Relaxed structures from a DFT study of the aqueous equilibrium [TeO(OH)5]⁻ + C2H5NO2 ⇌ [TeO(C2H4NO2)(OH)4]⁻ + H2O; ligand, in any protonation state: glycinate

They can include metastable forms and fragments. Learned potentials proposed many of the starting structures.

A dissolved species (2 C, 8 H, 1 N, 7 O and 1 Te atoms, charge -1, singlet), relaxed in B3LYP-D4 in a continuum of water:
19
pbc="F F F"
Te -0.767 -0.282 -1.081
N -0.142 -0.481 1.091
C 1.253 -0.205 1.491
C 1.618 1.284 1.486
O 2.8 1.556 1.795
O 0.716 2.129 1.205
H -0.375 -1.458 1.304
H -0.794 0.101 1.632
H 1.932 -0.755 0.826
H 1.403 -0.586 2.513
O 1.102 0.258 -1.534
O -1.043 1.613 -0.684
O -1.458 0.183 -2.876
O -2.605 -0.505 -0.323
O -0.478 -2.097 -1.353
H 1.612 -0.548 -1.726
H -0.399 1.873 0.046
H -1.523 -0.637 -3.398
H -2.853 -1.443 -0.412

A dissolved species (2 C, 6 H, 1 N, 6 O and 1 Te atoms, charge -1, singlet), relaxed in B3LYP-D4 in a continuum of water:
16
pbc="F F F"
Te 0.66 1.229 -0.344
N 0.412 -0.788 0.712
C -0.795 -1.498 0.281
C -1.777 -0.576 -0.432
O -2.912 -0.968 -0.691
O -1.349 0.605 -0.765
H 1.266 -1.316 0.512
H 0.395 -0.572 1.714
H -1.311 -1.954 1.137
H -0.526 -2.293 -0.429
O 1.027 0.002 -1.904
O 2.399 1.313 0.304
O -0.256 1.882 1.335
O 0.345 2.748 -1.354
H 1.992 -0.107 -1.968
H 0.429 2.292 1.892

A dissolved species (2 C, 8 H, 1 N, 7 O and 1 Te atoms, charge -1, singlet), relaxed in B3LYP-D4 in a continuum of water:
19
pbc="F F F"
Te 0.1 -1.338 -0.316
N 0.535 0.851 -0.695
C 0.681 1.782 0.442
C -0.643 2.123 1.138
O -0.555 2.871 2.137
O -1.718 1.663 0.651
H 1.41 0.822 -1.232
H -0.194 1.181 -1.339
H 1.383 1.354 1.169
H 1.118 2.722 0.068
O -0.145 -1.392 -2.3
O 0.047 -0.949 1.642
O -0.476 -3.215 -0.094
O -1.788 -0.797 -0.301
O 1.91 -1.738 -0.358
H 0.678 -1.736 -2.692
H 0.939 -1.095 2.003
H -1.443 -3.254 0.024
H -1.839 0.144 0.054

A dissolved species (2 C, 8 H, 1 N, 7 O and 1 Te atoms, charge -1, singlet), relaxed in B3LYP-D4 in a continuum of water:
19
pbc="F F F"
Te 0.295 0.239 -1.431
N 0.056 -0.91 0.509
C -0.61 -0.294 1.672
C 0.214 0.808 2.347
O 1.403 0.999 1.954
O -0.354 1.421 3.278
H 1.006 -1.21 0.759
H -0.452 -1.755 0.225
H -0.789 -1.082 2.421
H -1.585 0.101 1.363
O -1.441 -0.718 -1.731
O 1.942 0.934 -0.633
O -0.671 1.72 -0.509
O 1.323 -1.426 -1.847
O 0.447 1.029 -3.093
H -1.787 -0.442 -2.599
H 1.816 0.982 0.364
H -1.63 1.564 -0.566
H 0.814 -1.96 -2.483

A dissolved species (2 C, 6 H, 1 N, 6 O and 1 Te atoms, charge -1, singlet), relaxed in B3LYP-D4 in a continuum of water:
16
pbc="F F F"
Te 0.395 -1.275 -1.512
N -0.388 1.787 0.551
C -0.308 0.842 1.69
C -1.006 -0.487 1.403
O -1.217 -0.803 0.176
O -1.325 -1.186 2.375
H -1.36 2.048 0.345
H 0.034 1.35 -0.331
H -0.745 1.309 2.582
H 0.755 0.638 1.888
O 1.617 -1.743 -3.016
O -1.075 -1.955 -2.383
O 1.273 -2.207 -0.187
O 0.695 0.557 -1.57
H 0.123 2.653 0.76
H 2.534 -1.528 -2.769

A dissolved species (2 C, 6 H, 1 N, 6 O and 1 Te atoms, charge -1, singlet), relaxed in B3LYP-D4 in a continuum of water:
16
pbc="F F F"
Te 0.875 -1.488 -0.255
N -0.943 -0.225 0.578
C -0.74 1.165 1.03
C -0.744 2.223 -0.066
O -0.273 1.93 -1.252
O -1.166 3.346 0.187
H -1.231 -0.789 1.383
H -1.709 -0.292 -0.101
H 0.231 1.229 1.548
H -1.521 1.445 1.751
O 2.453 -2.517 -0.921
O 0.968 -0.194 -1.599
O -0.375 -2.829 -0.473
O 1.691 -1.152 1.362
H 0.214 0.999 -1.355
H 2.27 -2.849 -1.818

A dissolved species with 12 outer waters (2 C, 32 H, 1 N, 19 O and 1 Te atoms, charge -1, singlet), relaxed in B3LYP-D4 in a continuum of water:
55
pbc="F F F"
Te -0.794 0.355 -1.361
N 0.504 0.338 0.444
C 1.559 1.349 0.681
C 1.076 2.668 1.284
O 1.943 3.348 1.893
O -0.127 3.012 1.121
H 0.999 -0.584 0.383
H -0.125 0.275 1.252
H 2.068 1.563 -0.269
H 2.301 0.9 1.357
O 0.899 0.389 -2.376
O -0.66 2.307 -1.388
O -1.873 0.534 -2.999
O -2.364 0.607 -0.168
O -0.897 -1.528 -1.25
H 1.086 -0.481 -2.833
H -0.58 2.64 -0.449
H -2.375 -0.302 -3.138
H -2.997 -0.161 -0.24
O 1.645 -1.858 -3.662
H 1.058 -2.072 -4.404
H 1.463 -2.55 -2.982
O 1.157 5.793 2.857
H 1.964 6.175 3.234
H 1.438 4.911 2.507
O -3.037 -2.046 -2.795
H -2.197 -2.079 -2.267
H -2.992 -2.776 -3.431
O 2.18 -1.908 0.615
H 1.902 -2.089 1.543
H 1.797 -2.609 0.048
O -2.082 1.419 2.441
H -1.377 2.071 2.257
H -2.302 1.114 1.53
O -1.93 -2.593 0.963
H -1.673 -3.527 0.984
H -1.479 -2.202 0.162
O -1.21 -1.136 3.199
H -1.505 -1.645 2.407
H -1.478 -0.205 3.02
O 1.22 2.434 -4.217
H 1.08 1.722 -3.551
H 0.658 3.161 -3.91
O 0.993 -3.341 -1.451
H 0.255 -2.669 -1.37
H 0.565 -4.209 -1.468
O 4.534 2.558 2.309
H 3.59 2.795 2.139
H 4.561 1.593 2.225
O -4.152 -1.461 -0.265
H -4.003 -1.757 -1.188
H -3.55 -2.033 0.259
O 1.399 -1.91 3.251
H 0.46 -1.59 3.268
H 1.403 -2.71 3.797
